Relaxed structures from a DFT study of CH2 adsorbed on bare Ir(111)

They can include metastable forms and reference structures, such as a clean host or a free molecule. Learned potentials proposed many of the starting structures, and made any amorphous part.

A slab (CH2Ir64), relaxed in r2SCAN+rVV10 with the first 32 atoms held:
67
Lattice="10.8437 0 0 -5.4218 9.3909 0 0 0 24" pbc="T T F"
Ir 0 1.565 5
Ir 2.711 1.565 5
Ir 5.422 1.565 5
Ir 8.133 1.565 5
Ir -1.355 3.913 5
Ir 1.355 3.913 5
Ir 4.066 3.913 5
Ir 6.777 3.913 5
Ir -2.711 6.261 5
Ir 0 6.261 5
Ir 2.711 6.261 5
Ir 5.422 6.261 5
Ir -4.066 8.608 5
Ir -1.355 8.608 5
Ir 1.355 8.608 5
Ir 4.066 8.608 5
Ir 1.355 0.783 7.213
Ir 4.066 0.783 7.213
Ir 6.777 0.783 7.213
Ir 9.488 0.783 7.213
Ir 0 3.13 7.213
Ir 2.711 3.13 7.213
Ir 5.422 3.13 7.213
Ir 8.133 3.13 7.213
Ir -1.355 5.478 7.213
Ir 1.355 5.478 7.213
Ir 4.066 5.478 7.213
Ir 6.777 5.478 7.213
Ir -2.711 7.826 7.213
Ir 0 7.826 7.213
Ir 2.711 7.826 7.213
Ir 5.422 7.826 7.213
Ir 8.141 0.001 9.371
Ir -1.352 2.346 9.39
Ir 1.361 2.34 9.396
Ir 4.072 2.337 9.391
Ir 6.775 2.338 9.391
Ir -2.703 4.702 9.391
Ir 0.003 4.688 9.371
Ir 2.71 4.696 9.391
Ir 5.423 4.695 9.382
Ir -4.054 7.044 9.391
Ir -1.339 7.049 9.41
Ir 1.354 7.044 9.396
Ir 4.065 7.043 9.391
Ir -5.412 9.39 9.396
Ir -2.699 9.384 9.398
Ir 0.004 9.374 9.41
Ir -0.014 1.573 11.565
Ir 2.698 1.586 11.561
Ir 5.418 1.618 11.563
Ir 8.122 1.551 11.555
Ir -1.348 3.93 11.555
Ir 1.339 3.934 11.556
Ir 4.064 3.913 11.559
Ir 6.785 3.909 11.562
Ir -2.759 6.237 11.563
Ir 2.752 6.237 11.569
Ir 5.421 6.262 11.558
Ir -4.09 8.609 11.561
Ir 4.04 8.612 11.556
Ir -0.002 6.244 11.661
Ir 1.369 8.618 11.662
Ir -1.404 8.636 11.804
C 0.062 7.79 12.925
H -1.948 8.95 13.255
H 0.129 7.753 14.011

A slab (CH2Ir64), relaxed in r2SCAN+rVV10 with the first 32 atoms held:
67
Lattice="10.8437 0 0 -5.4218 9.3909 0 0 0 24" pbc="T T F"
Ir 0 1.565 5
Ir 2.711 1.565 5
Ir 5.422 1.565 5
Ir 8.133 1.565 5
Ir -1.355 3.913 5
Ir 1.355 3.913 5
Ir 4.066 3.913 5
Ir 6.777 3.913 5
Ir -2.711 6.261 5
Ir 0 6.261 5
Ir 2.711 6.261 5
Ir 5.422 6.261 5
Ir -4.066 8.608 5
Ir -1.355 8.608 5
Ir 1.355 8.608 5
Ir 4.066 8.608 5
Ir 1.355 0.783 7.213
Ir 4.066 0.783 7.213
Ir 6.777 0.783 7.213
Ir 9.488 0.783 7.213
Ir 0 3.13 7.213
Ir 2.711 3.13 7.213
Ir 5.422 3.13 7.213
Ir 8.133 3.13 7.213
Ir -1.355 5.478 7.213
Ir 1.355 5.478 7.213
Ir 4.066 5.478 7.213
Ir 6.777 5.478 7.213
Ir -2.711 7.826 7.213
Ir 0 7.826 7.213
Ir 2.711 7.826 7.213
Ir 5.422 7.826 7.213
Ir 2.718 0.004 9.386
Ir 5.428 0.004 9.397
Ir -1.346 2.344 9.387
Ir 1.377 2.348 9.39
Ir 6.781 2.345 9.385
Ir 4.071 2.361 9.406
Ir 0.019 4.695 9.393
Ir 2.718 4.691 9.389
Ir 5.412 4.684 9.406
Ir 8.132 4.688 9.397
Ir -1.345 7.037 9.383
Ir 1.366 7.027 9.393
Ir 4.077 7.025 9.39
Ir 6.778 7.035 9.386
Ir -5.418 9.388 9.388
Ir 2.719 9.384 9.386
Ir 2.713 1.517 11.559
Ir 5.443 1.541 11.562
Ir 0.007 1.565 11.562
Ir 8.147 1.557 11.561
Ir -1.345 3.903 11.561
Ir 1.314 3.884 11.645
Ir 6.809 3.907 11.562
Ir -2.709 6.263 11.561
Ir -0.039 6.283 11.558
Ir 2.715 6.311 11.645
Ir 5.465 6.283 11.558
Ir -4.062 8.606 11.561
Ir -1.357 8.606 11.561
Ir 1.369 8.604 11.561
Ir 4.069 8.602 11.562
Ir 4.119 3.882 11.769
C 2.636 4.739 12.869
H 4.624 3.591 13.239
H 2.575 4.774 13.956

A slab (CH2Ir64), relaxed in r2SCAN+rVV10 with the first 32 atoms held:
67
Lattice="10.8437 0 0 -5.4218 9.3909 0 0 0 24" pbc="T T F"
Ir 0 1.565 5
Ir 2.711 1.565 5
Ir 5.422 1.565 5
Ir 8.133 1.565 5
Ir -1.355 3.913 5
Ir 1.355 3.913 5
Ir 4.066 3.913 5
Ir 6.777 3.913 5
Ir -2.711 6.261 5
Ir 0 6.261 5
Ir 2.711 6.261 5
Ir 5.422 6.261 5
Ir -4.066 8.608 5
Ir -1.355 8.608 5
Ir 1.355 8.608 5
Ir 4.066 8.608 5
Ir 1.355 0.783 7.213
Ir 4.066 0.783 7.213
Ir 6.777 0.783 7.213
Ir 9.488 0.783 7.213
Ir 0 3.13 7.213
Ir 2.711 3.13 7.213
Ir 5.422 3.13 7.213
Ir 8.133 3.13 7.213
Ir -1.355 5.478 7.213
Ir 1.355 5.478 7.213
Ir 4.066 5.478 7.213
Ir 6.777 5.478 7.213
Ir -2.711 7.826 7.213
Ir 0 7.826 7.213
Ir 2.711 7.826 7.213
Ir 5.422 7.826 7.213
Ir 4.072 2.346 9.394
Ir 6.783 2.341 9.387
Ir -1.352 2.351 9.39
Ir 1.361 2.354 9.387
Ir -2.7 4.694 9.387
Ir 0.012 4.71 9.41
Ir 2.707 4.697 9.385
Ir 5.426 4.691 9.384
Ir -4.056 7.036 9.397
Ir -1.333 7.036 9.409
Ir 1.357 7.039 9.388
Ir 4.061 7.038 9.391
Ir -2.7 9.383 9.386
Ir 0.001 9.374 9.387
Ir 2.713 9.372 9.394
Ir 5.421 9.384 9.383
Ir 0.002 1.563 11.56
Ir 2.709 1.564 11.56
Ir 5.432 1.563 11.563
Ir 8.131 1.557 11.561
Ir -1.363 3.892 11.559
Ir 1.366 3.863 11.561
Ir 4.071 3.913 11.565
Ir 6.777 3.904 11.561
Ir 2.762 6.229 11.646
Ir -2.735 6.252 11.561
Ir 5.419 6.252 11.563
Ir -4.067 8.611 11.56
Ir -1.398 8.64 11.561
Ir 4.107 8.626 11.558
Ir 1.359 8.658 11.643
Ir -0.04 6.234 11.764
C 1.437 7.085 12.868
H -0.577 5.964 13.227
H 1.505 7.128 13.954

A slab (CH2Ir64), relaxed in rev-vdW-DF2 with the first 32 atoms held:
67
Lattice="10.9141 0 0 -5.4571 9.4519 0 0 0 24.156" pbc="T T F"
Ir 0 1.575 5.033
Ir 2.729 1.575 5.033
Ir 5.457 1.575 5.033
Ir 8.186 1.575 5.033
Ir -1.364 3.938 5.033
Ir 1.364 3.938 5.033
Ir 4.092 3.938 5.033
Ir 6.821 3.938 5.033
Ir -2.729 6.302 5.033
Ir 0 6.302 5.033
Ir 2.729 6.302 5.033
Ir 5.457 6.302 5.033
Ir -4.092 8.664 5.033
Ir -1.364 8.664 5.033
Ir 1.364 8.664 5.033
Ir 4.092 8.664 5.033
Ir 1.364 0.788 7.26
Ir 4.092 0.788 7.26
Ir 6.821 0.788 7.26
Ir 9.55 0.788 7.26
Ir 0 3.15 7.26
Ir 2.729 3.15 7.26
Ir 5.457 3.15 7.26
Ir 8.186 3.15 7.26
Ir -1.364 5.514 7.26
Ir 1.364 5.514 7.26
Ir 4.092 5.514 7.26
Ir 6.821 5.514 7.26
Ir -2.729 7.877 7.26
Ir 0 7.877 7.26
Ir 2.729 7.877 7.26
Ir 5.457 7.877 7.26
Ir 0.01 0.001 9.449
Ir -1.351 2.365 9.45
Ir 0.003 4.726 9.445
Ir -2.727 9.447 9.447
Ir 1.374 2.363 9.462
Ir 4.1 2.357 9.453
Ir 6.827 2.359 9.45
Ir -2.719 4.726 9.452
Ir 2.733 4.726 9.452
Ir 5.461 4.723 9.45
Ir -4.083 7.087 9.453
Ir -1.352 7.091 9.468
Ir 1.357 7.081 9.465
Ir 4.096 7.087 9.454
Ir -0.005 9.439 9.466
Ir 2.728 9.448 9.451
Ir 0.01 1.58 11.64
Ir 2.751 1.56 11.636
Ir 5.466 1.59 11.641
Ir 8.205 1.586 11.637
Ir -1.357 3.941 11.635
Ir 4.095 3.935 11.639
Ir 6.825 3.928 11.64
Ir 1.361 3.956 11.637
Ir -2.772 6.277 11.627
Ir 2.748 6.296 11.644
Ir 5.453 6.299 11.637
Ir -4.089 8.664 11.637
Ir 1.423 8.693 11.618
Ir 4.114 8.671 11.636
Ir 0.008 6.305 11.75
Ir -1.348 8.666 11.752
C -0.602 7.522 13.315
H 0.203 7.977 13.916
H -1.376 7.083 13.964

A slab (CH2Ir64), relaxed in vdW-DF2 with the first 32 atoms held:
67
Lattice="11.2731 0 0 -5.6365 9.7628 0 0 0 24.9504" pbc="T T F"
Ir 0 1.627 5.198
Ir 2.818 1.627 5.198
Ir 5.637 1.627 5.198
Ir 8.455 1.627 5.198
Ir -1.409 4.068 5.198
Ir 1.409 4.068 5.198
Ir 4.227 4.068 5.198
Ir 7.045 4.068 5.198
Ir -2.818 6.509 5.198
Ir 0 6.509 5.198
Ir 2.818 6.509 5.198
Ir 5.637 6.509 5.198
Ir -4.227 8.949 5.198
Ir -1.409 8.949 5.198
Ir 1.409 8.949 5.198
Ir 4.227 8.949 5.198
Ir 1.409 0.814 7.499
Ir 4.227 0.814 7.499
Ir 7.045 0.814 7.499
Ir 9.864 0.814 7.499
Ir 0 3.254 7.499
Ir 2.818 3.254 7.499
Ir 5.637 3.254 7.499
Ir 8.455 3.254 7.499
Ir -1.409 5.695 7.499
Ir 1.409 5.695 7.499
Ir 4.227 5.695 7.499
Ir 7.045 5.695 7.499
Ir -2.818 8.136 7.499
Ir 0 8.136 7.499
Ir 2.818 8.136 7.499
Ir 5.637 8.136 7.499
Ir 2.818 9.761 9.749
Ir 0.012 0.005 9.754
Ir -1.394 2.447 9.755
Ir 1.419 2.444 9.774
Ir 4.233 2.433 9.76
Ir 7.048 2.437 9.756
Ir -2.808 4.883 9.756
Ir 0.002 4.888 9.753
Ir 2.817 4.884 9.759
Ir 5.635 4.878 9.754
Ir -4.219 7.323 9.756
Ir -1.397 7.327 9.78
Ir 1.395 7.315 9.771
Ir 4.227 7.322 9.759
Ir -0.009 9.746 9.774
Ir -2.815 9.759 9.754
Ir 0.01 1.633 12.021
Ir 2.848 1.601 12.02
Ir 5.641 1.638 12.024
Ir 8.478 1.641 12.017
Ir 7.045 4.05 12.02
Ir -1.402 4.075 12.017
Ir 1.398 4.098 12.021
Ir 4.225 4.064 12.02
Ir -2.891 6.471 11.999
Ir 2.831 6.506 12.028
Ir 5.621 6.506 12.015
Ir -4.221 8.948 12.019
Ir 1.489 8.989 11.988
Ir 4.252 8.958 12.016
Ir 0.001 6.517 12.182
Ir -1.394 8.947 12.187
C -0.671 7.743 13.767
H -1.449 7.3 14.388
H 0.115 8.191 14.375

A slab (CH2Ir64), relaxed in RPBE with the first 32 atoms held:
67
Lattice="10.9911 0 0 -5.4956 9.5186 0 0 0 24.3264" pbc="T T F"
Ir 0 1.586 5.068
Ir 2.748 1.586 5.068
Ir 5.496 1.586 5.068
Ir 8.244 1.586 5.068
Ir -1.373 3.966 5.068
Ir 1.373 3.966 5.068
Ir 4.121 3.966 5.068
Ir 6.869 3.966 5.068
Ir -2.748 6.346 5.068
Ir 0 6.346 5.068
Ir 2.748 6.346 5.068
Ir 5.496 6.346 5.068
Ir -4.121 8.725 5.068
Ir -1.373 8.725 5.068
Ir 1.373 8.725 5.068
Ir 4.121 8.725 5.068
Ir 1.373 0.794 7.311
Ir 4.121 0.794 7.311
Ir 6.869 0.794 7.311
Ir 9.617 0.794 7.311
Ir 0 3.173 7.311
Ir 2.748 3.173 7.311
Ir 5.496 3.173 7.311
Ir 8.244 3.173 7.311
Ir -1.373 5.553 7.311
Ir 1.373 5.553 7.311
Ir 4.121 5.553 7.311
Ir 6.869 5.553 7.311
Ir -2.748 7.932 7.311
Ir 0 7.932 7.311
Ir 2.748 7.932 7.311
Ir 5.496 7.932 7.311
Ir 0.011 0.001 9.513
Ir -1.36 2.383 9.513
Ir 1.384 2.38 9.526
Ir 4.129 2.373 9.517
Ir 6.874 2.375 9.514
Ir -2.737 4.76 9.515
Ir 0.004 4.761 9.511
Ir 2.751 4.759 9.516
Ir 5.499 4.756 9.513
Ir -4.111 7.137 9.516
Ir -1.361 7.142 9.533
Ir 1.366 7.131 9.528
Ir 4.125 7.136 9.517
Ir -2.744 9.513 9.512
Ir -0.004 9.504 9.53
Ir 2.747 9.514 9.513
Ir 0.009 1.59 11.718
Ir 2.771 1.569 11.715
Ir 5.503 1.599 11.719
Ir 8.263 1.596 11.715
Ir -1.366 3.967 11.713
Ir 1.37 3.985 11.716
Ir 4.123 3.963 11.718
Ir 6.872 3.954 11.718
Ir -2.797 6.319 11.703
Ir 2.766 6.34 11.722
Ir 5.489 6.343 11.714
Ir -4.119 8.725 11.715
Ir 4.142 8.732 11.714
Ir 1.435 8.755 11.695
Ir 0.004 6.352 11.844
Ir -1.357 8.723 11.847
C -0.636 7.557 13.42
H 0.158 8.007 14.035
H -1.415 7.116 14.058

A slab (CH2Ir64), relaxed in rev-vdW-DF2 with the first 32 atoms held:
67
Lattice="10.9141 0 0 -5.4571 9.4519 0 0 0 24.156" pbc="T T F"
Ir 0 1.575 5.033
Ir 2.729 1.575 5.033
Ir 5.457 1.575 5.033
Ir 8.186 1.575 5.033
Ir -1.364 3.938 5.033
Ir 1.364 3.938 5.033
Ir 4.092 3.938 5.033
Ir 6.821 3.938 5.033
Ir -2.729 6.302 5.033
Ir 0 6.302 5.033
Ir 2.729 6.302 5.033
Ir 5.457 6.302 5.033
Ir -4.092 8.664 5.033
Ir -1.364 8.664 5.033
Ir 1.364 8.664 5.033
Ir 4.092 8.664 5.033
Ir 1.364 0.788 7.26
Ir 4.092 0.788 7.26
Ir 6.821 0.788 7.26
Ir 9.55 0.788 7.26
Ir 0 3.15 7.26
Ir 2.729 3.15 7.26
Ir 5.457 3.15 7.26
Ir 8.186 3.15 7.26
Ir -1.364 5.514 7.26
Ir 1.364 5.514 7.26
Ir 4.092 5.514 7.26
Ir 6.821 5.514 7.26
Ir -2.729 7.877 7.26
Ir 0 7.877 7.26
Ir 2.729 7.877 7.26
Ir 5.457 7.877 7.26
Ir 1.368 2.368 9.447
Ir 6.825 2.357 9.448
Ir -2.72 4.724 9.448
Ir 2.724 4.728 9.448
Ir 5.461 4.722 9.446
Ir 1.363 7.084 9.448
Ir -2.72 9.445 9.446
Ir 0 9.436 9.45
Ir 5.456 9.445 9.444
Ir -1.362 2.367 9.451
Ir 4.097 2.362 9.454
Ir 0.011 4.741 9.472
Ir -4.084 7.082 9.457
Ir -1.343 7.082 9.471
Ir 4.086 7.084 9.453
Ir 2.73 9.433 9.456
Ir 0 1.573 11.635
Ir 2.725 1.574 11.636
Ir 5.464 1.573 11.639
Ir 8.182 1.568 11.637
Ir -1.375 3.917 11.635
Ir 1.373 3.887 11.638
Ir 4.095 3.938 11.64
Ir 6.819 3.93 11.636
Ir -2.756 6.292 11.638
Ir 5.453 6.293 11.639
Ir -4.095 8.667 11.636
Ir -1.409 8.697 11.638
Ir 4.131 8.681 11.635
Ir 2.78 6.269 11.717
Ir 1.366 8.717 11.715
Ir -0.044 6.274 11.827
C 1.439 7.128 12.937
H -0.593 6.006 13.303
H 1.504 7.169 14.031

A slab (CH2Ir64), relaxed in vdW-DF2 with the first 32 atoms held:
67
Lattice="11.2731 0 0 -5.6365 9.7628 0 0 0 24.9504" pbc="T T F"
Ir 0 1.627 5.198
Ir 2.818 1.627 5.198
Ir 5.637 1.627 5.198
Ir 8.455 1.627 5.198
Ir -1.409 4.068 5.198
Ir 1.409 4.068 5.198
Ir 4.227 4.068 5.198
Ir 7.045 4.068 5.198
Ir -2.818 6.509 5.198
Ir 0 6.509 5.198
Ir 2.818 6.509 5.198
Ir 5.637 6.509 5.198
Ir -4.227 8.949 5.198
Ir -1.409 8.949 5.198
Ir 1.409 8.949 5.198
Ir 4.227 8.949 5.198
Ir 1.409 0.814 7.499
Ir 4.227 0.814 7.499
Ir 7.045 0.814 7.499
Ir 9.864 0.814 7.499
Ir 0 3.254 7.499
Ir 2.818 3.254 7.499
Ir 5.637 3.254 7.499
Ir 8.455 3.254 7.499
Ir -1.409 5.695 7.499
Ir 1.409 5.695 7.499
Ir 4.227 5.695 7.499
Ir 7.045 5.695 7.499
Ir -2.818 8.136 7.499
Ir 0 8.136 7.499
Ir 2.818 8.136 7.499
Ir 5.637 8.136 7.499
Ir 5.634 9.757 9.747
Ir -1.408 2.447 9.758
Ir 1.411 2.449 9.752
Ir 4.232 2.44 9.762
Ir 7.048 2.433 9.754
Ir -2.808 4.881 9.754
Ir 0.012 4.903 9.784
Ir 2.81 4.887 9.753
Ir 5.638 4.878 9.75
Ir -4.219 7.315 9.765
Ir -1.384 7.314 9.78
Ir 1.404 7.315 9.752
Ir 4.215 7.316 9.76
Ir 0 9.742 9.755
Ir 2.817 9.74 9.765
Ir -2.808 9.755 9.75
Ir 0.001 1.626 12.014
Ir 2.816 1.626 12.016
Ir 5.648 1.622 12.019
Ir 8.45 1.616 12.019
Ir -1.42 4.048 12.014
Ir 1.418 4.008 12.019
Ir 4.228 4.07 12.023
Ir 7.043 4.059 12.017
Ir -2.843 6.498 12.016
Ir 5.629 6.5 12.022
Ir -4.227 8.953 12.015
Ir -1.464 8.987 12.02
Ir 4.279 8.973 12.014
Ir 2.882 6.472 12.116
Ir 1.414 9.012 12.114
Ir -0.053 6.475 12.28
C 1.507 7.372 13.324
H -0.538 6.239 13.789
H 1.59 7.426 14.408

A slab (CH2Ir64), relaxed in RPBE with the first 32 atoms held:
67
Lattice="10.9911 0 0 -5.4956 9.5186 0 0 0 24.3264" pbc="T T F"
Ir 0 1.586 5.068
Ir 2.748 1.586 5.068
Ir 5.496 1.586 5.068
Ir 8.244 1.586 5.068
Ir -1.373 3.966 5.068
Ir 1.373 3.966 5.068
Ir 4.121 3.966 5.068
Ir 6.869 3.966 5.068
Ir -2.748 6.346 5.068
Ir 0 6.346 5.068
Ir 2.748 6.346 5.068
Ir 5.496 6.346 5.068
Ir -4.121 8.725 5.068
Ir -1.373 8.725 5.068
Ir 1.373 8.725 5.068
Ir 4.121 8.725 5.068
Ir 1.373 0.794 7.311
Ir 4.121 0.794 7.311
Ir 6.869 0.794 7.311
Ir 9.617 0.794 7.311
Ir 0 3.173 7.311
Ir 2.748 3.173 7.311
Ir 5.496 3.173 7.311
Ir 8.244 3.173 7.311
Ir -1.373 5.553 7.311
Ir 1.373 5.553 7.311
Ir 4.121 5.553 7.311
Ir 6.869 5.553 7.311
Ir -2.748 7.932 7.311
Ir 0 7.932 7.311
Ir 2.748 7.932 7.311
Ir 5.496 7.932 7.311
Ir -1.373 2.384 9.515
Ir 1.377 2.385 9.511
Ir 4.126 2.378 9.518
Ir 6.873 2.373 9.512
Ir -2.739 4.758 9.512
Ir 0.011 4.775 9.537
Ir 2.742 4.762 9.511
Ir 5.498 4.755 9.509
Ir -4.113 7.132 9.521
Ir -1.352 7.132 9.534
Ir 1.373 7.134 9.509
Ir 4.114 7.134 9.517
Ir -2.738 9.511 9.51
Ir 0 9.501 9.514
Ir 2.748 9.499 9.52
Ir 5.493 9.512 9.507
Ir -0.001 1.584 11.713
Ir 2.743 1.585 11.713
Ir 5.503 1.583 11.717
Ir 8.238 1.578 11.715
Ir -1.386 3.945 11.713
Ir 1.382 3.912 11.716
Ir 4.123 3.967 11.719
Ir 6.865 3.957 11.715
Ir -2.775 6.336 11.716
Ir 5.489 6.337 11.718
Ir -4.125 8.729 11.714
Ir 4.163 8.744 11.713
Ir -1.422 8.759 11.716
Ir 2.795 6.316 11.803
Ir 1.375 8.774 11.8
Ir -0.043 6.319 11.928
C 1.451 7.18 13.029
H -0.576 6.05 13.404
H 1.52 7.223 14.122
